Relaxed structures from a DFT study of a vacancy of Al in Al2O3 (C2/m); on the Al site with 4 O at a mean 1.77 Å

They can include metastable forms, forms that only their symmetry keeps from distorting, and reference structures, such as a clean host or a free molecule. Many lattices were held, and may come from another functional. Learned potentials proposed many of the starting structures, and made any amorphous part.

A supercell with the defect (75 Al and 114 O atoms, charge +1, net moment 2 μB), relaxed in HSE06:
189
Lattice="1.3533 11.64 -5.4554 -10.4556 5.82 -5.4297 3.1978 7.275 10.8979" pbc="T T T"
Al -8.438 14.664 -9.268
O -8.074 11.611 -7.562
O -8.053 14.542 -7.55
O -7.981 17.429 -7.492
Al -5.228 15.998 -7.067
Al -5.209 13.079 -7.044
O -4.247 11.643 -6.764
O -4.293 14.548 -6.774
Al -8.381 10.155 -6.427
Al -8.351 13.073 -6.439
Al -2.471 14.552 -6.427
Al -8.369 15.941 -6.379
O -6.514 10.165 -5.831
O -6.518 13.078 -5.802
O -6.527 16.015 -5.824
O -6.522 18.889 -5.834
O -0.605 11.592 -5.636
Al 1.326 11.491 -5.361
O -8.479 8.677 -5.13
O -2.62 10.168 -5.066
O -8.51 11.607 -5.068
O -2.619 13.105 -5.078
O -2.605 16.012 -5.077
O -8.501 14.533 -5.042
Al -6.643 8.729 -4.452
Al -6.678 11.631 -4.455
Al -6.701 5.805 -4.429
Al -0.841 10.198 -4.366
Al -0.818 13.06 -4.425
Al -6.67 14.532 -4.432
Al -6.669 17.453 -4.447
Al -6.658 20.341 -4.425
O -4.823 8.724 -4.112
O 1.001 10.227 -4.133
O -4.846 11.634 -4.111
O -4.837 14.549 -4.123
O -4.83 17.469 -4.125
Al -3.883 7.267 -3.832
Al -3.9 10.183 -3.825
Al -3.906 13.088 -3.833
Al -3.898 16.009 -3.84
O -6.995 4.369 -3.315
O -6.981 7.269 -3.332
O -1.111 8.729 -3.281
O -6.982 10.171 -3.327
O -6.993 13.082 -3.289
O -1.053 14.534 -3.318
O -6.969 16.001 -3.322
O -6.968 18.92 -3.311
O -6.932 21.859 -3.324
O -1.18 11.656 -3.232
O -3.473 4.358 -2.131
O -3.487 7.265 -2.12
O -3.521 10.183 -2.111
O -3.518 13.099 -2.124
O -3.502 16.016 -2.13
O -3.494 18.941 -2.125
Al -0.661 5.814 -1.61
Al -6.567 7.259 -1.624
Al -0.665 8.721 -1.59
Al -6.534 10.164 -1.644
Al -0.67 11.63 -1.581
Al -6.579 13.103 -1.585
Al -0.66 14.537 -1.616
Al -6.548 16.037 -1.631
Al -0.665 17.455 -1.606
Al -6.553 18.971 -1.603
Al -6.567 21.952 -1.579
O 0.214 4.295 -1.341
O -5.638 5.807 -1.321
O 0.267 7.265 -1.299
O -5.634 8.708 -1.319
O 0.276 10.182 -1.307
O -5.662 11.639 -1.286
O 0.291 13.077 -1.345
O -5.652 14.562 -1.31
O 0.276 15.997 -1.316
O -5.633 17.495 -1.323
O -5.645 20.441 -1.331
Al -3.792 5.813 -0.986
Al -3.789 8.717 -0.984
Al -3.791 11.641 -0.988
Al 2.095 13.106 -0.967
Al -3.792 14.559 -1.002
Al -3.793 17.484 -0.996
Al -3.811 20.404 -0.975
O -2.02 2.938 -0.373
O -1.951 5.813 -0.357
O -7.862 10.137 -0.416
O -1.956 14.549 -0.375
O -1.962 17.464 -0.366
O -1.959 8.732 -0.349
O -1.963 11.64 -0.343
O -7.841 13.094 -0.23
O -3.942 7.271 0.381
O -3.955 10.193 0.386
O 1.952 11.641 0.391
O -3.952 13.103 0.359
O 1.97 14.561 0.35
O -3.943 16.01 0.368
O -3.95 18.93 0.373
O -3.93 21.838 0.389
Al -7.959 11.473 0.842
O -0.312 1.42 0.995
Al -2.096 4.347 0.999
Al -2.105 7.261 1.009
Al -2.115 10.177 1.016
Al -2.114 13.094 1.002
Al -2.106 16.015 0.991
Al -2.12 18.921 1.004
O -0.242 4.295 1.328
O -6.178 8.738 1.317
O -0.265 10.164 1.344
O -0.265 13.1 1.303
O -6.19 14.593 1.296
O -0.256 16.018 1.312
O -6.168 17.502 1.315
O -0.27 18.917 1.33
O -6.162 20.436 1.347
O -0.26 7.242 1.352
O -6.214 11.66 1.352
Al 0.662 2.762 1.54
Al 0.663 5.768 1.626
Al -5.239 7.28 1.622
Al 0.664 8.703 1.645
Al -5.244 10.193 1.625
Al 0.652 11.636 1.616
Al -5.258 13.124 1.565
Al 0.666 14.556 1.603
Al -5.242 16.047 1.591
Al 0.669 17.468 1.634
Al -5.243 18.972 1.62
O -2.402 5.801 2.142
O -2.412 8.717 2.147
O -2.405 11.64 2.144
O -2.393 14.561 2.132
O -2.424 17.459 2.139
O -2.419 20.363 2.149
O -4.783 13.137 3.231
O 1.032 2.847 3.27
O -4.82 10.202 3.316
O 1.075 11.65 3.311
O 1.07 14.559 3.305
O -4.924 15.953 3.316
O 1.12 17.476 3.321
O 1.107 20.373 3.325
O 1.069 5.812 3.351
O 1.074 8.713 3.361
Al -1.915 14.558 3.818
Al -1.995 17.473 3.845
Al -2.026 8.725 3.856
Al -2.008 11.643 3.851
O -1.079 10.179 4.144
O -1.049 13.082 4.117
O -1.04 16.031 4.117
O -1.083 7.27 4.159
O -6.933 11.691 4.265
Al 0.749 4.305 4.377
Al 0.752 10.22 4.434
Al -5.11 11.666 4.406
Al -4.87 14.52 4.425
Al 0.739 7.271 4.5
Al 0.775 13.113 4.45
Al 0.788 16.018 4.463
Al 0.843 18.908 4.474
O 2.596 10.219 5.027
O -3.314 8.739 5.099
O -3.313 11.671 5.083
O 2.605 13.118 5.07
O -3.201 14.557 5.076
O 2.579 16.001 5.084
O -5.375 13.174 5.599
O 0.605 11.661 5.799
O 0.605 14.548 5.814
O 0.664 5.874 5.893
O 0.642 8.71 5.884
Al 2.467 8.907 6.346
Al 2.448 11.74 6.41
Al 2.456 14.602 6.442
Al -3.484 10.181 6.462
O -1.63 10.192 6.781
O -1.636 13.093 6.78
Al -0.707 8.739 7.089
Al -0.688 11.648 7.057
O 2.113 10.295 7.494
O 2.148 13.138 7.578
O 2.445 7.785 8.088
O 2.901 8.417 9.149
Al 2.327 10.231 9.204
